Relaxed structures from a DFT study of the I2 stacking fault on (0001) in a random wurtzite Ga0.25In0.75N alloy

They can include metastable forms and reference structures, such as a clean host or a free molecule. Learned potentials proposed many of the starting structures, and made any amorphous part.

The alloy (18 Ga, 54 In and 72 N atoms), relaxed in r2SCAN:
144
Lattice="10.3611 -5.982 0 0 11.964 0 1.7269 -0.997 16.7845" pbc="T T T"
In 8.6 -4.896 0.238
Ga 6.923 -1.978 0.34
In 1.749 1.044 0.322
In 6.809 3.997 0.294
In 10.318 3.998 0.313
In 5.208 6.977 0.318
In 3.548 -1.954 0.376
Ga 10.358 -1.981 0.385
Ga 5.215 0.933 0.379
In 8.578 0.901 0.353
In 3.438 4.012 0.364
In 1.697 6.916 0.355
N 6.831 -1.936 2.332
N 5.153 0.834 2.348
N 8.63 -4.957 2.385
N 10.496 -1.879 2.367
N 3.622 -1.963 2.539
N 1.719 1.012 2.463
N 8.599 0.989 2.482
N 6.691 4.033 2.471
N 10.343 3.963 2.464
N 3.431 4.146 2.544
N 5.218 6.829 2.477
N 1.751 6.853 2.503
In 6.901 -3.948 3.124
In 10.355 -3.913 3.115
In 1.767 -1.013 3.135
Ga 5.248 -0.996 3.085
In 3.489 2.024 3.076
In 6.823 1.962 3.122
Ga 1.731 5.012 3.145
In 8.551 4.985 3.098
In 8.645 -1.024 3.173
In 10.369 1.933 3.17
Ga 5.114 4.999 3.151
In 3.496 7.927 3.151
N 5.376 -0.943 5.098
N 5.147 5.002 5.115
N 1.593 5.07 5.139
N 3.435 1.992 5.217
N 8.605 4.96 5.246
N 7.083 -3.865 5.279
N 10.242 -3.868 5.282
N 6.874 1.826 5.285
N 10.336 1.819 5.323
N 3.506 7.967 5.296
N 1.731 10.932 5.29
N 8.665 -0.994 5.384
In 10.34 -5.933 5.924
In 5.255 -2.955 5.946
Ga 8.667 -2.917 5.949
In 3.545 -0.034 5.89
Ga 6.963 -0.038 5.888
Ga 10.358 -0.036 5.929
In 8.598 2.929 5.937
In 5.175 3 5.936
In 1.713 3.052 5.915
In 6.871 6.039 5.909
In 3.408 5.948 6.008
In 1.705 8.895 5.989
N 8.7 -2.978 7.914
N 6.904 -0.005 7.867
N 10.536 0.047 7.925
N 10.36 -5.96 8.075
N 3.486 -0.054 8.057
N 8.553 3.031 8.082
N 1.907 3.083 8.07
N 5.039 3.106 8.085
N 6.735 6.06 8.054
N 1.721 8.785 8.142
N 5.182 8.787 8.119
N 3.461 5.947 8.234
In 6.927 -2.018 8.664
In 10.445 -1.974 8.701
In 8.694 0.972 8.651
In 5.203 1.057 8.721
In 10.359 3.964 8.749
Ga 1.769 6.92 8.731
In 8.559 6.985 8.728
In 1.763 1.042 8.76
Ga 3.464 4 8.805
In 6.813 4.059 8.813
Ga 5.153 6.926 8.777
In 3.455 9.885 8.772
N 1.747 6.951 10.7
N 6.965 -1.98 10.809
N 8.673 1.017 10.808
N 3.465 3.824 10.811
N 5.31 6.878 10.769
N 10.501 -2.105 10.861
N 3.467 -1.965 10.919
N 1.686 1.118 10.922
N 5.215 1.197 10.887
N 10.322 4.017 10.878
N 8.473 6.867 10.88
N 6.752 4.078 10.972
In 3.491 5.91 11.425
In 8.674 -3.058 11.544
In 10.394 -0.052 11.52
In 6.913 0.035 11.516
Ga 1.779 2.984 11.491
Ga 5.171 3.051 11.544
In 5.232 8.917 11.499
In 1.689 8.954 11.539
In 3.475 0.095 11.554
In 8.56 3.035 11.579
Ga 6.884 5.954 11.563
In 10.305 6.011 11.619
N 1.746 2.997 13.448
N 5.332 3.099 13.533
N 6.935 -0.018 13.64
N 7.026 5.929 13.579
N 3.449 6.007 13.584
N 5.19 8.964 13.65
N 8.647 -3.191 13.684
N 10.324 -0.047 13.672
N 3.472 0.064 13.703
N 1.526 9.079 13.705
N 8.612 3.131 13.753
N 10.217 5.935 13.804
Ga 6.933 4.052 14.247
In 1.675 1.035 14.326
In 3.474 3.969 14.268
In 5.238 6.933 14.313
Ga 8.591 6.935 14.339
In 1.7 7.005 14.324
In 3.417 9.976 14.313
In 10.375 -2.09 14.366
In 6.964 -2.024 14.372
In 8.622 1.05 14.378
In 5.254 1.073 14.361
Ga 10.263 4.035 14.356
N 6.837 4.022 16.215
N 8.577 -4.808 16.33
N 10.3 4.017 16.323
N 3.314 3.881 16.426
N 10.376 -2.18 16.549
N 3.478 -1.992 16.464
N 7.083 -1.926 16.524
N 5.358 0.936 16.532
N 8.51 0.916 16.531
N 12.038 0.961 16.458
N 1.747 1.173 16.486
N 5.159 6.983 16.464

The alloy (18 Ga, 54 In and 72 N atoms), relaxed in r2SCAN:
144
Lattice="10.3611 -5.982 0 0 11.964 0 -1.7269 -0.997 16.7866" pbc="T T T"
In 8.589 -4.897 0.248
Ga 6.906 -1.976 0.345
In 8.588 0.915 0.339
In 1.758 1.039 0.307
In 6.817 3.996 0.292
In 5.199 6.97 0.301
In -0.029 9.993 0.324
In 3.547 -1.951 0.37
Ga 5.218 0.926 0.39
Ga -0.004 3.997 0.375
In 3.446 3.991 0.359
In 1.707 6.914 0.363
N 6.797 -1.933 2.342
N 8.595 -4.952 2.402
N 5.164 0.823 2.37
N 1.735 1.005 2.44
N 0.129 4.096 2.354
N 3.621 -1.957 2.526
N 8.629 1.021 2.465
N 6.712 4.029 2.466
N 3.446 4.099 2.537
N 1.774 6.844 2.518
N 5.194 6.802 2.451
N 0.013 9.978 2.479
In 6.844 -3.953 3.119
Ga 5.218 -0.998 3.14
In 8.626 -1.007 3.107
In -0.001 2.047 3.069
In 3.492 1.987 3.117
In 6.841 1.961 3.117
Ga 1.746 4.98 3.113
Ga 5.122 4.976 3.129
In 8.562 4.983 3.116
In 1.801 -0.992 3.175
In 0.037 7.939 3.166
In 3.515 7.948 3.154
N 1.688 4.97 5.084
N 5.153 4.956 5.093
N 5.223 -0.978 5.219
N -0.052 1.992 5.216
N 6.783 -3.87 5.277
N 1.898 -0.952 5.339
N 8.509 -0.916 5.274
N 3.445 1.82 5.278
N 6.871 1.825 5.279
N 8.613 4.95 5.272
N 0.058 7.962 5.312
N 3.631 8.072 5.304
Ga 5.209 -2.892 5.901
In 0.038 -0.025 5.943
Ga 3.541 -0.036 5.902
Ga 6.884 -0.025 5.913
In 1.72 2.971 5.912
In 5.153 2.956 5.909
In 3.427 5.999 5.873
In 6.852 6.025 5.896
In 8.602 -2.948 5.966
In 8.603 2.905 5.968
In -0.017 5.941 6.034
In 1.812 8.964 6.012
N 5.248 -2.946 7.878
N 3.487 0.013 7.882
N 7.067 0.066 7.918
N 6.889 6.012 8.048
N 3.283 6.053 8.027
N 8.805 -2.904 8.109
N 0.01 -0.047 8.103
N 8.626 2.806 8.127
N 1.584 3.1 8.069
N 5.106 3.059 8.054
N 1.736 8.778 8.173
N 0.016 5.944 8.253
In 3.481 -2.002 8.667
In 6.984 -1.952 8.704
Ga 8.674 0.94 8.723
In 5.252 1.007 8.66
In 1.754 1.053 8.715
In 6.909 3.979 8.742
In 5.094 7.009 8.703
In 8.644 -4.939 8.785
Ga 0.012 3.992 8.812
In 3.357 4.058 8.804
Ga 1.708 6.914 8.792
In -0.003 9.88 8.781
N 8.651 0.971 10.695
N 3.515 -1.975 10.811
N 5.224 1.031 10.816
N 0.011 3.821 10.817
N 1.859 6.87 10.778
N 8.582 -4.863 10.942
N 7.044 -2.097 10.865
N 1.761 1.197 10.883
N 6.867 4.024 10.871
N 5.015 6.873 10.861
N 0.01 9.997 10.927
N 3.299 4.077 10.965
In 0.034 5.909 11.423
In 5.221 -3.057 11.546
Ga 8.682 -2.994 11.498
In 3.463 0.041 11.511
In 6.94 -0.045 11.529
In 8.591 2.973 11.539
Ga 1.718 3.05 11.544
In 1.782 8.916 11.491
In 0.02 0.097 11.55
In 5.108 3.044 11.585
Ga 3.433 5.954 11.561
In 6.839 6.014 11.623
N 8.653 -2.982 13.456
N 1.88 3.098 13.532
N 3.486 -0.018 13.634
N 3.575 5.928 13.578
N -0.006 6.007 13.582
N 1.739 8.965 13.642
N 5.194 -3.191 13.686
N 6.874 -0.044 13.683
N 0.018 0.067 13.701
N 8.432 3.098 13.703
N 5.162 3.133 13.757
N 6.76 5.935 13.807
Ga 3.481 4.05 14.247
In 8.58 -4.949 14.327
In 8.614 1.029 14.331
In 0.024 3.97 14.271
In 1.784 6.935 14.305
Ga 5.136 6.936 14.343
In -0.035 9.976 14.301
In 6.918 -2.089 14.373
In 3.509 -2.022 14.369
In 1.805 1.07 14.355
In 5.167 1.051 14.381
Ga 6.813 4.037 14.361
N 3.386 4.012 16.212
N 5.117 -4.806 16.334
N 6.854 4.018 16.329
N -0.134 3.878 16.432
N 0.03 9.971 16.448
N 8.65 -4.817 16.49
N 3.627 -1.924 16.519
N 1.914 0.925 16.523
N 5.055 0.914 16.536
N 8.6 0.972 16.466
N 1.704 6.986 16.456
N 6.914 -2.178 16.561

The alloy (18 Ga, 54 In and 72 N atoms), relaxed in r2SCAN:
144
Lattice="10.3611 -5.982 0 0 11.964 0 0 1.994 16.7856" pbc="T T T"
In 8.599 -4.908 0.251
Ga 6.915 -1.985 0.329
In 1.772 1.047 0.334
In 3.446 3.999 0.35
In 6.816 3.995 0.299
In 10.325 4.011 0.308
In 5.193 6.962 0.318
In 3.551 -1.951 0.371
Ga 10.357 -1.992 0.374
Ga 5.234 0.945 0.389
In 8.577 0.923 0.352
In 1.682 6.917 0.358
N 6.814 -1.96 2.313
N 5.204 0.859 2.365
N 0.125 4.075 2.353
N 8.623 6.985 2.407
N 1.78 1.02 2.479
N 8.604 1.028 2.483
N 6.706 4.033 2.47
N 3.44 4.12 2.519
N 1.709 6.847 2.512
N 5.17 6.786 2.483
N 0.003 9.985 2.452
N 3.637 10.005 2.531
Ga 5.259 -0.979 3.075
In 8.623 -1.014 3.084
In 0.016 2.033 3.095
In 3.542 2.028 3.129
Ga 1.736 4.977 3.096
In 8.56 4.961 3.139
In 3.462 7.932 3.132
In 6.855 7.981 3.088
In 6.854 1.997 3.206
In 10.359 1.992 3.193
Ga 5.114 4.95 3.162
In 1.794 10.958 3.151
N 5.381 -0.885 5.078
N 5.147 4.809 5.148
N 1.677 4.96 5.06
N 6.882 7.958 5.234
N 10.353 -4.018 5.257
N 8.525 -0.907 5.254
N 3.645 2.041 5.301
N 10.235 2.092 5.347
N 8.589 4.811 5.299
N 3.423 7.98 5.273
N 1.783 10.954 5.299
N 6.931 2.015 5.409
In 8.611 -2.953 5.938
In 3.571 -0.018 5.929
In 10.354 0.022 5.918
Ga 6.939 0.064 5.882
In 1.783 2.971 5.903
Ga 5.246 2.979 5.923
In 3.426 5.929 5.89
In 6.841 5.92 5.901
In 5.168 9.061 5.897
Ga 8.612 2.974 5.985
In 10.331 5.901 5.959
In 1.698 8.961 6.104
N 6.962 0.004 7.861
N 5.19 3.023 7.894
N 8.79 3.057 7.972
N 5.016 9.069 8.047
N 8.63 -2.971 8.083
N 3.474 -0.198 8.107
N 1.74 2.946 8.065
N 10.353 5.793 8.121
N 6.813 6.032 8.05
N 0.178 6.054 8.073
N 3.297 6.074 8.053
N 1.739 8.944 8.302
In 5.208 0.987 8.643
In 6.834 -1.98 8.732
In 1.736 0.906 8.746
In 8.709 1.012 8.681
In 3.465 4.044 8.732
In 6.964 3.992 8.681
In 8.625 6.95 8.737
In 0.024 4.027 8.786
Ga 1.734 6.979 8.808
In 5.067 7.054 8.781
Ga 0.036 9.92 8.754
Ga 3.44 9.922 8.8
N 0.016 9.954 10.718
N 8.77 0.886 10.848
N 5.243 1.015 10.792
N 6.945 4.023 10.83
N 1.735 6.812 10.813
N 3.587 9.876 10.784
N 6.746 -2.099 10.883
N 10.315 -1.873 10.941
N 1.743 1.028 10.898
N 3.484 4.189 10.893
N 8.592 7.012 10.867
N 5.018 7.074 10.949
In 1.764 8.903 11.419
In 6.946 -0.062 11.549
In 3.509 -0.046 11.497
In 8.665 2.939 11.518
In 5.185 3.028 11.511
Ga 0.047 5.977 11.496
Ga 3.443 6.045 11.543
In 10.323 5.976 11.538
In 8.572 -2.963 11.622
In 1.746 3.083 11.554
In 6.826 6.042 11.579
Ga 5.157 8.947 11.563
N 0.016 5.989 13.454
N 3.607 6.092 13.532
N 3.465 -0.006 13.649
N 5.211 2.972 13.633
N 5.299 8.92 13.579
N 1.723 8.999 13.581
N 6.919 -0.199 13.691
N 8.599 2.944 13.67
N 1.746 3.056 13.702
N 6.887 6.128 13.749
N 10.162 6.096 13.704
N 8.49 -3.036 13.806
Ga 5.208 7.044 14.247
Ga 6.863 -2.041 14.343
In 10.309 -1.959 14.331
In 1.693 1.007 14.315
In 10.336 4.019 14.316
In 1.748 6.962 14.268
In 3.51 9.926 14.311
In 8.647 0.906 14.373
In 5.236 0.972 14.376
In 6.896 4.046 14.367
In 3.531 4.062 14.355
Ga 8.536 7.029 14.357
N 5.116 7.005 16.211
N 6.845 -1.829 16.338
N 8.574 7.007 16.321
N 1.588 6.869 16.428
N 1.759 1.007 16.463
N 5.358 1.074 16.526
N 3.645 3.921 16.523
N 6.787 3.914 16.516
N 10.311 3.964 16.451
N 0.024 4.148 16.495
N 3.425 9.972 16.467
N 8.646 0.819 16.559

The alloy (18 Ga, 54 In and 72 N atoms), relaxed in r2SCAN:
144
Lattice="10.3611 -5.982 0 0 11.964 0 -1.7269 0.997 16.7848" pbc="T T T"
In 8.597 -4.895 0.257
Ga 6.913 -1.976 0.333
In 8.575 0.906 0.331
In 1.765 1.048 0.323
In 6.822 3.987 0.298
In 10.321 3.999 0.311
In 5.205 6.972 0.312
In 3.548 -1.952 0.379
Ga 5.228 0.931 0.377
Ga -0.008 4.003 0.387
In 3.45 3.998 0.367
In 1.686 6.915 0.356
N 6.804 -1.931 2.321
N 5.19 0.828 2.35
N 8.622 -4.938 2.413
N 8.598 0.998 2.449
N 0.122 4.111 2.369
N 3.613 -1.967 2.545
N 1.761 1.02 2.466
N 6.731 4.018 2.476
N 3.463 4.118 2.548
N 1.72 6.843 2.506
N 5.202 6.816 2.471
N -0.014 9.95 2.46
In 6.863 -3.935 3.114
In 1.759 -1.005 3.136
Ga 5.23 -0.994 3.106
In 8.607 -1.005 3.14
In 3.541 1.995 3.108
In 0.025 2.07 3.089
Ga 1.752 4.989 3.119
Ga 5.157 4.984 3.139
In 8.574 4.998 3.12
In 3.468 7.914 3.13
In 6.851 1.951 3.163
In -0.021 7.924 3.178
N 5.303 -0.937 5.138
N 1.724 4.973 5.086
N 5.244 4.976 5.097
N 0.031 2.066 5.238
N 6.898 -3.769 5.263
N 8.486 -0.91 5.329
N 6.924 1.819 5.343
N 3.667 1.886 5.264
N 8.642 5.007 5.265
N -0.186 7.868 5.324
N 3.411 7.951 5.269
N 1.71 10.945 5.278
In 3.489 3.972 5.837
In 8.624 -4.911 5.919
In 3.518 -1.976 5.898
Ga 6.875 -1.906 5.89
Ga 5.262 0.919 5.887
In 1.783 1.026 5.917
In 6.934 3.901 5.918
In -0.05 4.088 5.93
In 5.21 6.979 5.894
Ga 8.587 0.963 5.993
In 1.655 6.953 5.984
In -0.015 9.909 6.018
N 6.833 -1.991 7.863
N 5.201 0.939 7.859
N 8.766 1.052 8.016
N 3.481 4.024 7.998
N 5.173 6.906 8.034
N 8.658 -4.951 8.067
N 1.712 1.054 8.072
N 7.111 3.864 8.077
N -0.024 4.211 8.085
N 3.283 9.859 8.064
N 1.578 7.031 8.166
N 0.034 9.812 8.199
In 8.599 -2.909 8.725
In 3.458 -0.037 8.679
In 6.977 0.008 8.655
Ga 8.72 2.92 8.723
In 5.232 2.955 8.662
In 6.939 5.919 8.736
In 5.124 8.935 8.717
In 1.698 3.094 8.754
Ga -0.023 6.042 8.772
In 3.378 6.017 8.798
Ga 1.706 8.909 8.776
In 0.011 11.91 8.762
N 8.676 2.962 10.697
N 7.047 -0.111 10.827
N 3.516 0.009 10.825
N 5.211 3.015 10.819
N -0.003 5.843 10.791
N 1.872 8.876 10.771
N 8.572 -2.858 10.896
N 0.018 0.037 10.916
N 1.735 3.206 10.915
N 6.875 5.997 10.869
N 5.039 8.85 10.875
N 3.303 6.064 10.964
In 0.054 7.912 11.444
In 5.229 -1.073 11.536
Ga 8.682 -0.994 11.482
In 6.947 1.943 11.497
In 3.443 2.034 11.508
In 8.608 4.964 11.543
Ga 1.707 5.062 11.547
In 1.779 10.913 11.511
In -0.005 2.098 11.556
In 5.109 5.031 11.59
Ga 3.442 7.944 11.559
In 6.858 7.99 11.626
N 8.655 -0.991 13.442
N 1.876 5.104 13.536
N 3.476 1.977 13.632
N 3.575 7.923 13.58
N 0 8.002 13.597
N 5.194 -1.199 13.68
N 6.872 1.946 13.654
N 0.009 2.062 13.706
N 8.434 5.095 13.707
N 1.732 10.958 13.658
N 5.161 5.129 13.759
N 6.767 7.929 13.808
In 8.578 -2.948 14.34
In 8.605 3.019 14.315
In 0.018 5.962 14.277
Ga 3.481 6.047 14.252
In 1.789 8.928 14.321
Ga 5.14 8.928 14.34
In -0.038 11.975 14.318
In 6.919 -0.094 14.357
In 3.51 -0.028 14.364
In 5.167 3.042 14.362
In 1.799 3.069 14.352
Ga 6.812 6.032 14.363
N 3.393 6.008 16.22
N 5.122 -2.816 16.332
N 6.85 6.017 16.33
N 8.584 2.959 16.447
N -0.134 5.868 16.437
N 8.656 -2.819 16.502
N 6.918 -0.187 16.543
N 0.027 0.005 16.468
N 3.625 0.068 16.516
N 1.916 2.925 16.523
N 5.057 2.91 16.512
N 1.701 8.975 16.473

The alloy (18 Ga, 54 In and 72 N atoms), relaxed in r2SCAN:
144
Lattice="10.3611 -5.982 0 0 11.964 0 0 -1.994 16.7828" pbc="T T T"
In 8.596 -4.892 0.255
Ga 6.916 -1.979 0.332
In 8.579 0.906 0.334
In 1.769 1.054 0.324
In 6.816 3.987 0.305
In 10.323 4.001 0.321
In 5.202 6.97 0.315
In 3.554 -1.951 0.382
Ga 10.357 -1.984 0.38
Ga 5.227 0.934 0.382
In 3.449 3.994 0.363
In 1.689 6.912 0.359
N 6.811 -1.937 2.321
N 8.614 -4.933 2.411
N 5.187 0.835 2.354
N 0.132 4.097 2.359
N 3.624 -1.96 2.548
N 1.766 1.034 2.466
N 8.608 0.991 2.455
N 6.709 4.015 2.484
N 10.35 3.972 2.473
N 3.456 4.111 2.536
N 1.729 6.833 2.511
N 5.193 6.812 2.473
In 6.85 -3.94 3.122
In 1.771 -0.989 3.126
Ga 5.248 -0.986 3.103
In 8.628 -1.023 3.128
In 3.543 2.005 3.131
In 0.02 2.062 3.099
Ga 1.754 4.973 3.118
Ga 5.126 4.981 3.148
In 8.555 4.999 3.099
In 3.468 7.923 3.133
In 6.857 1.945 3.16
In 10.353 1.936 3.179
N 5.348 -0.914 5.132
N 1.72 4.943 5.082
N 5.175 4.975 5.108
N 0.002 2.034 5.248
N 8.59 4.995 5.237
N 6.86 -3.787 5.276
N 1.734 -0.982 5.268
N 8.535 -0.955 5.311
N 6.95 1.809 5.34
N 3.67 1.902 5.291
N 10.213 1.881 5.331
N 3.403 7.991 5.272
In 8.584 -4.937 5.921
In 3.555 -1.924 5.872
Ga 6.909 -1.915 5.88
Ga 5.276 0.938 5.9
Ga 8.62 0.918 5.948
In 1.777 1.048 5.946
In 6.873 3.898 5.891
In 3.45 3.967 5.932
In 10.341 3.965 5.926
In 5.164 6.971 5.922
In 10.345 -1.94 5.981
In 1.691 6.918 5.977
N 6.924 -2.012 7.853
N 8.835 0.875 7.932
N 5.209 0.995 7.871
N 3.462 -1.945 8.036
N 6.868 3.914 8.034
N 8.559 -4.993 8.068
N 1.704 1.211 8.103
N 3.298 4.04 8.126
N 4.993 6.848 8.075
N 0.028 9.993 8.074
N 0.142 4.062 8.162
N 1.756 6.813 8.165
In 6.97 0.003 8.623
In 5.199 -3.032 8.663
In 8.68 -2.957 8.718
In 3.447 0.091 8.724
In 8.653 2.916 8.691
Ga 0.071 5.952 8.726
In 1.759 8.915 8.735
In 10.354 -5.924 8.779
Ga 1.718 3.041 8.799
In 5.083 2.982 8.751
Ga 3.414 5.904 8.774
In 6.818 5.917 8.769
N 0.026 5.997 10.697
N 5.25 -2.984 10.812
N 6.941 0.046 10.785
N 1.73 2.853 10.81
N 8.597 3.011 10.833
N 3.583 5.88 10.767
N 10.313 -5.852 10.942
N 8.768 -3.081 10.88
N 3.479 0.216 10.891
N 5.023 3.065 10.93
N 6.748 5.854 10.915
N 1.759 9.016 10.894
In 1.757 4.932 11.44
In 5.186 -0.955 11.489
In 8.669 -1.019 11.506
Ga 0.048 2.001 11.502
In 10.337 2.009 11.539
Ga 3.438 2.067 11.542
In 3.511 7.922 11.502
In 6.953 -4.064 11.552
In 1.747 -0.894 11.558
In 6.835 2.053 11.577
Ga 5.151 4.94 11.558
In 8.582 4.995 11.626
N 0.023 2.004 13.457
N 3.607 2.109 13.531
N 5.212 -1.013 13.616
N 5.293 4.925 13.579
N 1.721 5.016 13.592
N 6.92 -4.189 13.692
N 8.599 -1.033 13.661
N 1.746 -0.931 13.706
N 6.89 2.142 13.75
N 10.163 2.115 13.705
N 3.461 7.968 13.652
N 8.492 4.935 13.809
In 10.309 -5.943 14.331
In 10.333 0.039 14.319
In 3.535 0.077 14.347
In 1.751 2.976 14.274
Ga 5.208 3.054 14.252
In 3.512 5.938 14.318
Ga 6.863 5.934 14.338
In 1.695 8.985 14.323
In 8.647 -3.078 14.357
In 5.237 -3.014 14.364
In 6.892 0.057 14.365
Ga 8.538 3.042 14.368
N 5.119 3.016 16.218
N 6.846 -5.809 16.331
N 8.575 3.023 16.336
N 1.595 2.878 16.431
N 8.647 -3.178 16.543
N 5.355 -2.919 16.516
N 3.647 -0.068 16.515
N 6.785 -0.08 16.515
N 10.314 -0.029 16.451
N 0.023 0.168 16.493
N 3.427 5.986 16.471
N 1.756 8.98 16.474

The alloy (18 Ga, 54 In and 72 N atoms), relaxed in r2SCAN:
144
Lattice="10.3611 -5.982 0 0 11.964 0 1.7269 0.997 16.785" pbc="T T T"
In 8.592 -4.894 0.256
Ga 6.911 -1.979 0.333
In 8.579 0.907 0.33
In 1.77 1.046 0.323
In 6.818 3.991 0.296
In 10.327 3.999 0.321
In 5.204 6.973 0.305
In 3.554 -1.953 0.378
Ga 10.354 -1.981 0.385
Ga 5.226 0.931 0.381
In 3.451 3.999 0.369
In 1.693 6.914 0.359
N 6.795 -1.942 2.323
N 10.48 -1.88 2.369
N 5.181 0.828 2.352
N 8.609 7.021 2.411
N 1.769 1.016 2.465
N 8.597 0.992 2.454
N 6.715 4.027 2.477
N 10.362 3.963 2.473
N 3.459 4.123 2.548
N 1.731 6.839 2.509
N 5.197 6.819 2.457
N 3.625 9.995 2.536
In 10.382 -3.93 3.075
Ga 5.23 -0.992 3.113
In 8.597 -1.021 3.129
In 3.539 2.008 3.116
In 6.844 1.957 3.146
Ga 1.746 4.984 3.12
Ga 5.142 5.002 3.147
In 8.572 4.988 3.105
In 3.478 7.92 3.134
In 6.849 8.019 3.129
In 1.785 10.955 3.138
In 10.349 1.927 3.178
N 1.697 4.961 5.089
N 5.21 5.023 5.109
N 10.377 -3.971 5.219
N 5.304 -0.918 5.151
N 8.642 4.968 5.247
N 8.458 -0.953 5.319
N 6.905 1.837 5.32
N 10.194 1.848 5.331
N 3.658 1.927 5.274
N 3.427 7.975 5.263
N 6.874 8.166 5.282
N 1.77 10.938 5.281
Ga 6.843 -1.937 5.907
In 10.287 -1.949 5.902
Ga 5.246 0.95 5.891
Ga 8.557 0.935 5.926
In 1.792 1.021 5.911
In 6.893 3.923 5.896
In 10.384 3.918 5.948
In 3.469 4.007 5.872
In 8.605 7.009 5.907
In 1.705 6.944 5.982
In 5.18 7 5.99
In 3.562 9.986 5.96
N 6.7 -2.094 7.898
N 5.159 1.01 7.868
N 8.647 0.966 7.893
N 10.293 -1.983 8.049
N 6.927 4.004 8.045
N 3.429 4.199 8.044
N 8.603 6.928 8.048
N 1.756 1.041 8.062
N 10.58 3.876 8.104
N 1.874 7.034 8.168
N 5.041 7.025 8.165
N 3.503 9.821 8.156
In 6.887 -0.043 8.607
In 8.513 -3.005 8.711
In 3.479 -0.049 8.718
In 10.409 0.038 8.74
In 5.138 3.03 8.699
In 8.701 2.974 8.694
In 10.386 5.947 8.726
Ga 1.837 8.932 8.749
Ga 5.16 8.914 8.736
In 1.716 3.066 8.77
Ga 3.455 6.017 8.796
In 6.828 6.002 8.815
N 5.334 8.881 10.736
N 1.789 8.973 10.721
N 6.955 0.008 10.763
N 8.677 3.023 10.847
N 3.465 5.828 10.807
N 8.467 -3.099 10.871
N 10.497 -0.091 10.897
N 3.485 0.051 10.875
N 1.675 3.127 10.934
N 5.189 3.184 10.873
N 10.328 6.016 10.863
N 6.757 6.061 10.976
In 3.522 7.91 11.435
In 8.664 -1.059 11.534
In 5.23 -1.05 11.489
In 6.902 2.027 11.488
In 10.421 1.97 11.528
Ga 1.777 4.991 11.508
Ga 5.168 5.04 11.541
In 1.71 10.978 11.537
In 10.296 -3.955 11.619
In 3.459 2.096 11.565
In 8.571 5.041 11.599
Ga 6.889 7.944 11.558
N 1.754 4.993 13.464
N 5.336 5.09 13.531
N 5.188 -1.005 13.639
N 6.935 1.973 13.617
N 7.027 7.922 13.577
N 3.462 8 13.59
N 8.644 -1.195 13.677
N 10.336 1.955 13.68
N 3.47 2.059 13.712
N 1.534 11.085 13.703
N 10.219 -4.032 13.804
N 8.621 5.132 13.766
Ga 6.936 6.045 14.248
Ga 8.592 -3.033 14.336
In 3.423 0.01 14.322
In 1.673 3.03 14.34
In 3.483 5.962 14.279
In 5.245 8.932 14.316
In 1.713 9.009 14.32
In 10.373 -0.093 14.359
In 6.962 -0.026 14.363
In 8.62 3.043 14.364
In 5.262 3.063 14.355
Ga 10.271 6.036 14.366
N 6.843 6.009 16.215
N 8.575 -2.815 16.327
N 10.308 6.015 16.334
N 3.321 5.868 16.438
N 10.371 -0.189 16.547
N 3.485 0.004 16.469
N 7.081 0.071 16.513
N 5.372 2.926 16.523
N 8.51 2.911 16.517
N 12.044 2.961 16.453
N 1.749 3.158 16.504
N 5.155 8.978 16.465
